Relaxed structures: Fm-3m Pt(111) on Pm-3m RuAl(111)

7 cells of Pt(111) on 3 of RuAl(111), with [2-31] along [1-21]; the film is strained by −0.9% and −0.9% in the plane and +1.4% along its normal. The learned potential PET-MAD placed the film on the substrate, for up to three pairs of terminations. DFT then relaxed up to 6 Å on each side of the interface, with the rest of the substrate held and the rest of the film rigid, and the same atoms of each slab alone.

The interface (Al21Pt42Ru21), relaxed in r2SCAN+rVV10:
84
Lattice="0 7.2962 0 -6.3187 -3.6481 0 0 0 38.4" pbc="T T F"
Ru -4.213 2.429 7.044
Ru -0.001 2.429 7.044
Ru -2.107 6.077 7.044
Al -2.108 1.214 7.739
Al -4.214 4.862 7.739
Al -0.002 4.862 7.739
Ru -4.215 -0.003 8.509
Ru -2.108 3.645 8.509
Ru -0.002 7.294 8.509
Al -2.106 -1.216 9.469
Al -4.212 2.432 9.469
Al 0 2.432 9.469
Ru -6.317 1.216 10.31
Ru -2.105 1.216 10.31
Ru -4.211 4.864 10.31
Al -4.212 0 11.129
Al 0 0 11.129
Al -2.106 3.648 11.129
Ru -2.106 -1.216 12
Ru -4.212 2.432 12
Ru 0 2.432 12
Al -6.317 1.22 12.896
Al -2.102 1.215 12.896
Al -4.211 4.862 12.895
Ru -4.209 0 13.697
Ru -2.101 3.648 13.709
Ru -6.314 3.65 13.72
Al -4.206 2.445 14.623
Al -0.007 2.432 14.624
Al -2.094 6.074 14.623
Ru -4.21 -2.409 15.463
Ru -6.296 1.212 15.465
Ru -2.117 1.205 15.464
Al -4.207 0.004 16.212
Al -2.101 3.651 16.219
Al -6.314 -3.644 16.261
Ru -0.138 2.391 17.315
Ru -4.173 2.582 17.314
Ru -1.99 5.981 17.318
Al -4.256 -2.162 17.893
Al -2.305 1.046 17.895
Al -6.056 1.127 17.898
Pt -6.308 -3.642 18.829
Pt -5.415 -0.991 19.831
Pt -2.721 -0.534 19.833
Pt -4.462 1.57 19.833
Pt -1.724 2.13 19.912
Pt -3.606 4.113 19.918
Pt -0.945 4.751 19.927
Pt -5.135 -2.596 22.115
Pt -1.462 0.513 22.112
Pt -5.989 2.139 22.119
Pt -4.196 0.017 22.163
Pt -3.271 2.594 22.217
Pt -0.573 3.176 22.22
Pt -2.426 5.225 22.221
Pt -0.278 1.577 24.445
Pt -4.799 3.155 24.445
Pt -1.173 6.285 24.443
Pt -3.901 -1.536 24.481
Pt -5.687 0.554 24.48
Pt -2.984 1.054 24.481
Pt -2.085 3.672 24.497
Pt -6.296 -3.622 26.747
Pt -5.393 -1.016 26.747
Pt -2.685 -0.495 26.747
Pt -4.491 1.59 26.747
Pt -1.783 2.111 26.747
Pt -3.588 4.195 26.747
Pt -0.88 4.717 26.747
Pt -5.093 -2.581 29.028
Pt -4.191 0.025 29.028
Pt -1.483 0.546 29.028
Pt -5.996 2.11 29.028
Pt -3.288 2.631 29.028
Pt -0.58 3.152 29.028
Pt -2.385 5.237 29.028
Pt -3.894 -1.537 31.349
Pt -5.699 0.547 31.349
Pt -2.991 1.068 31.349
Pt -0.283 1.59 31.349
Pt -4.797 3.153 31.349
Pt -2.089 3.674 31.349
Pt -1.186 6.28 31.349

The strained slab of Fm-3m Pt(111) alone (Pt42), relaxed in r2SCAN+rVV10:
42
Lattice="0 7.2962 0 -6.3187 -3.6481 0 0 0 25.6" pbc="T T F"
Pt -6.292 -3.612 7.06
Pt -5.389 -1.006 7.059
Pt -2.681 -0.485 7.06
Pt -4.487 1.599 7.059
Pt -1.778 2.12 7.059
Pt -3.584 4.205 7.06
Pt -0.876 4.725 7.06
Pt -5.08 -2.574 9.38
Pt -4.178 0.032 9.38
Pt -1.47 0.553 9.38
Pt -5.984 2.117 9.38
Pt -3.275 2.638 9.38
Pt -0.568 3.158 9.38
Pt -2.373 5.244 9.38
Pt -3.87 -1.531 11.66
Pt -5.676 0.554 11.66
Pt -2.968 1.075 11.66
Pt -0.259 1.596 11.66
Pt -4.773 3.16 11.66
Pt -2.065 3.681 11.66
Pt -1.162 6.287 11.66
Pt -6.271 -3.614 13.94
Pt -5.368 -1.008 13.94
Pt -2.66 -0.487 13.94
Pt -4.465 1.598 13.94
Pt -1.757 2.119 13.94
Pt -3.563 4.203 13.94
Pt -0.855 4.724 13.94
Pt -5.068 -2.573 16.221
Pt -4.165 0.033 16.221
Pt -1.457 0.554 16.221
Pt -5.971 2.118 16.221
Pt -3.263 2.639 16.221
Pt -0.555 3.16 16.221
Pt -2.36 5.245 16.221
Pt -3.869 -1.53 18.541
Pt -5.674 0.555 18.541
Pt -2.966 1.076 18.541
Pt -0.258 1.597 18.541
Pt -4.771 3.161 18.541
Pt -2.063 3.682 18.541
Pt -1.161 6.288 18.541

The interface (Al21Pt42Ru21), relaxed in r2SCAN+rVV10:
84
Lattice="0 7.2962 0 -6.3187 -3.6481 0 0 0 38.4" pbc="T T F"
Al -6.318 1.214 7.026
Al -2.105 1.214 7.026
Al -4.212 4.862 7.026
Ru -4.212 -0.001 7.732
Ru -2.106 3.647 7.732
Ru 0 7.295 7.732
Al -2.106 -1.216 8.641
Al -4.212 2.432 8.641
Al 0 2.432 8.641
Ru -4.213 -2.433 9.499
Ru -2.107 1.215 9.499
Ru -0.001 4.863 9.499
Al -4.213 0 10.336
Al 0 0 10.336
Al -2.107 3.648 10.336
Ru -2.106 -1.216 11.201
Ru -4.212 2.432 11.201
Ru 0 2.432 11.201
Al -4.212 -2.432 12.054
Al -2.106 1.216 12.054
Al 0 4.864 12.054
Ru -4.215 0 12.892
Ru -0.002 0.002 12.893
Ru -2.105 3.647 12.892
Al -2.108 -1.216 13.793
Al -4.213 2.432 13.773
Al -0.001 2.431 13.78
Ru -2.121 1.194 14.675
Ru -4.188 4.863 14.675
Ru -0.014 4.887 14.674
Al -6.279 -3.618 15.361
Al -4.261 0.019 15.357
Al -2.1 3.597 15.359
Ru 0 2.43 16.35
Ru -4.214 2.43 16.431
Ru -2.111 -1.215 16.547
Al -4.507 -2.544 17.417
Al -6.082 1.016 17.413
Al -2.055 1.522 17.411
Ru -3.904 -0.123 17.804
Ru -2.158 3.975 17.806
Ru -0.267 7.086 17.808
Pt -4.214 2.425 19.153
Pt -2.308 0.375 19.815
Pt -3.379 5.103 19.823
Pt -0.625 5.458 19.818
Pt -5.968 -2.763 20.017
Pt -5.149 -0.147 20.019
Pt -1.518 2.907 20.021
Pt -3.864 0.912 22.145
Pt -5.696 2.893 22.145
Pt -3.065 3.488 22.152
Pt -2.101 6.08 22.18
Pt -4.801 -1.711 22.26
Pt -1.179 1.364 22.256
Pt -0.326 3.988 22.257
Pt -6.306 -1.214 24.541
Pt -3.589 -0.681 24.506
Pt -0.883 -0.186 24.508
Pt -5.397 1.394 24.474
Pt -2.701 1.915 24.477
Pt -4.502 3.989 24.478
Pt -1.808 4.519 24.508
Pt -6.001 -2.777 26.779
Pt -5.099 -0.171 26.779
Pt -2.391 0.35 26.779
Pt -4.196 2.435 26.779
Pt -1.488 2.956 26.779
Pt -3.293 5.041 26.779
Pt -0.585 5.562 26.779
Pt -4.799 -1.735 29.06
Pt -3.896 0.87 29.06
Pt -1.188 1.392 29.06
Pt -5.702 2.955 29.06
Pt -2.994 3.476 29.06
Pt -0.286 3.997 29.06
Pt -2.091 6.082 29.06
Pt -6.308 -1.213 31.38
Pt -3.599 -0.692 31.38
Pt -0.892 -0.171 31.38
Pt -5.405 1.393 31.38
Pt -2.697 1.914 31.38
Pt -4.502 3.998 31.38
Pt -1.794 4.519 31.38
